Relaxed crystal structures

Ba7H12F2 (P-6), relaxed in r2SCAN:
{"group": "P-6", "cell": {"a": 10.507, "c": 3.999}, "sites": [["Ba", "1a", 0, 0, 0], ["Ba", "3j", 0.4261, 0.1313, 0], ["Ba", "3k", 0.1396, 0.7181, 0.5], ["H", "3j", 0.1096, 0.2807, 0], ["H", "3j", 0.4241, 0.3769, 0], ["H", "3k", 0.039, 0.4352, 0.5], ["H", "3k", 0.224, 0.1266, 0.5], ["F", "1c", "1/3", "2/3", 0], ["F", "1f", "2/3", "1/3", 0.5]]}

Ca7H12Cl2 (P-6), relaxed in r2SCAN:
{"group": "P-6", "cell": {"a": 9.294, "c": 3.664}, "sites": [["Ca", "1a", 0, 0, 0], ["Ca", "3j", 0.4112, 0.1054, 0], ["Ca", "3k", 0.1149, 0.7182, 0.5], ["H", "3j", 0.1173, 0.2753, 0], ["H", "3j", 0.4231, 0.3647, 0], ["H", "3k", 0.0474, 0.4384, 0.5], ["H", "3k", 0.2151, 0.1144, 0.5], ["Cl", "1c", "1/3", "2/3", 0], ["Cl", "1f", "2/3", "1/3", 0.5]]}

Ra7H12Cl2 (P-6), relaxed in r2SCAN:
{"group": "P-6", "cell": {"a": 11.043, "c": 4.375}, "sites": [["Ra", "1a", 0, 0, 0], ["Ra", "3j", 0.4133, 0.11, 0], ["Ra", "3k", 0.1193, 0.7169, 0.5], ["H", "3j", 0.1197, 0.2773, 0], ["H", "3j", 0.4256, 0.3664, 0], ["H", "3k", 0.0489, 0.4391, 0.5], ["H", "3k", 0.2163, 0.1103, 0.5], ["Cl", "1c", "1/3", "2/3", 0], ["Cl", "1f", "2/3", "1/3", 0.5]]}

Sr7H12Br2 (P-6), relaxed in r2SCAN:
{"group": "P-6", "cell": {"a": 10.048, "c": 4.004}, "sites": [["Sr", "1a", 0, 0, 0], ["Sr", "3j", 0.4079, 0.1001, 0], ["Sr", "3k", 0.1098, 0.7169, 0.5], ["H", "3j", 0.121, 0.2746, 0], ["H", "3j", 0.4235, 0.3622, 0], ["H", "3k", 0.0501, 0.4396, 0.5], ["H", "3k", 0.2135, 0.1088, 0.5], ["Br", "1c", "1/3", "2/3", 0], ["Br", "1f", "2/3", "1/3", 0.5]]}

Mg7H12F2 (P21/c), relaxed in r2SCAN:
{"group": "P2_1/c", "cell": {"a": 9.51, "b": 4.517, "c": 10.089, "beta": 98.13}, "sites": [["Mg", "2a", 0, 0, 0], ["Mg", "4e", 0.1405, -0.0078, 0.2863], ["Mg", "4e", 0.286, -0.005, 0.5695], ["Mg", "4e", 0.4306, -0.0036, 0.8577], ["H", "4e", 0.1288, 0.3107, 0.9569], ["F", "4e", 0.2726, 0.3015, 0.242], ["H", "4e", 0.417, 0.3009, 0.5265], ["H", "4e", 0.5603, 0.2977, 0.8139], ["H", "4e", 0.7021, 0.3013, 0.099], ["H", "4e", 0.8459, 0.3045, 0.3861], ["H", "4e", 0.9856, 0.3139, 0.6715]]}

Ca7H12F2 (C2/m), relaxed in r2SCAN:
{"group": "C2/m", "cell": {"a": 12.704, "b": 3.831, "c": 11.489, "beta": 95.76}, "sites": [["Ca", "2a", 0, 0, 0], ["Ca", "4i", 0.1425, 0, 0.5724], ["Ca", "4i", 0.2857, 0, 0.1435], ["Ca", "4i", 0.4275, 0, 0.7141], ["H", "4i", 0.0366, 0, 0.3928], ["H", "4i", 0.1057, 0, 0.1783], ["H", "4i", 0.1786, 0, 0.966], ["H", "4i", 0.3214, 0, 0.5336], ["H", "4i", 0.3949, 0, 0.3218], ["H", "4i", 0.4638, 0, 0.1073], ["F", "4i", 0.2497, 0, 0.7499]]}

Sr7H12F2 (P-6), relaxed in r2SCAN:
{"group": "P-6", "cell": {"a": 9.768, "c": 3.735}, "sites": [["Sr", "1a", 0, 0, 0], ["Sr", "3j", 0.4242, 0.1263, 0], ["Sr", "3k", 0.1352, 0.7181, 0.5], ["H", "3j", 0.1126, 0.2808, 0], ["H", "3j", 0.4259, 0.3732, 0], ["H", "3k", 0.0436, 0.4386, 0.5], ["H", "3k", 0.2228, 0.124, 0.5], ["F", "1c", "1/3", "2/3", 0], ["F", "1f", "2/3", "1/3", 0.5]]}

Be7H12F2 (P32), relaxed in r2SCAN:
{"group": "P3_2", "cell": {"a": 11.341, "c": 4.681}, "sites": [["Be", "3a", 0.123, 0.926, -0.0158], ["Be", "3a", 0.2787, 0.3525, 0], ["Be", "3a", 0.4151, 0.7888, 0.0511], ["Be", "3a", 0.5593, 0.22, 0.0406], ["Be", "3a", 0.7063, 0.66, -0.0082], ["Be", "3a", 0.861, 0.0834, -0.0229], ["Be", "3a", 0.9956, 0.4999, 0.0231], ["H", "3a", 0.1423, 0.0543, 0.0797], ["F", "3a", 0.293, 0.48, 0.1503], ["H", "3a", 0.4266, 0.9176, 0.1286], ["H", "3a", 0.5781, 0.3427, 0.1647], ["H", "3a", 0.7216, 0.7862, 0.0975], ["H", "3a", 0.8934, 0.2157, 0.0711], ["H", "3a", 0.008, 0.6268, 0.1031], ["H", "3a", 0.9866, 0.8642, 0.8798], ["H", "3a", 0.1437, 0.2822, 0.8851], ["H", "3a", 0.2759, 0.712, 0.9595], ["F", "3a", 0.4214, 0.1553, 0.8839], ["H", "3a", 0.5624, 0.5871, 0.9219], ["H", "3a", 0.725, 1.029, 0.8775], ["H", "3a", 0.8571, 0.4281, 0.9375]]}
